Relaxed structures: Fm-3m Pt(110) on P21/c Pt5Se4(001)

3 cells of Pt(110) on 1 of Pt5Se4(001), with [1-1-2] along [010]; the film is strained by −3.1% and −3.8% in the plane and +6.8% along its normal. The learned potential PET-MAD placed the film on the substrate, for up to three pairs of terminations. DFT then relaxed up to 6 Å on each side of the interface, with the rest of the substrate held and the rest of the film rigid, and the same atoms of each slab alone.

The strained slab of Fm-3m Pt(110) alone (Pt27), relaxed in r2SCAN+rVV10:
27
Lattice="4.6365 0 0 0 6.6025 0 0 0 25.6" pbc="T T F"
Pt 3.901 1.147 7.012
Pt 0.81 3.348 7.012
Pt 2.356 5.549 7.012
Pt 1.583 1.147 8.341
Pt 3.128 3.348 8.341
Pt 0.037 5.549 8.341
Pt 3.901 1.147 9.867
Pt 0.81 3.348 9.867
Pt 2.355 5.548 9.867
Pt 1.583 1.147 11.324
Pt 3.128 3.348 11.324
Pt 0.037 5.549 11.324
Pt 3.901 1.148 12.802
Pt 0.81 3.349 12.802
Pt 2.356 5.549 12.802
Pt 1.582 1.148 14.282
Pt 3.127 3.349 14.282
Pt 0.036 5.549 14.282
Pt 3.899 1.147 15.784
Pt 0.808 3.348 15.784
Pt 2.354 5.549 15.784
Pt 1.583 1.144 17.312
Pt 3.129 3.345 17.312
Pt 0.038 5.546 17.312
Pt 3.902 1.144 18.653
Pt 0.811 3.345 18.653
Pt 2.357 5.546 18.653
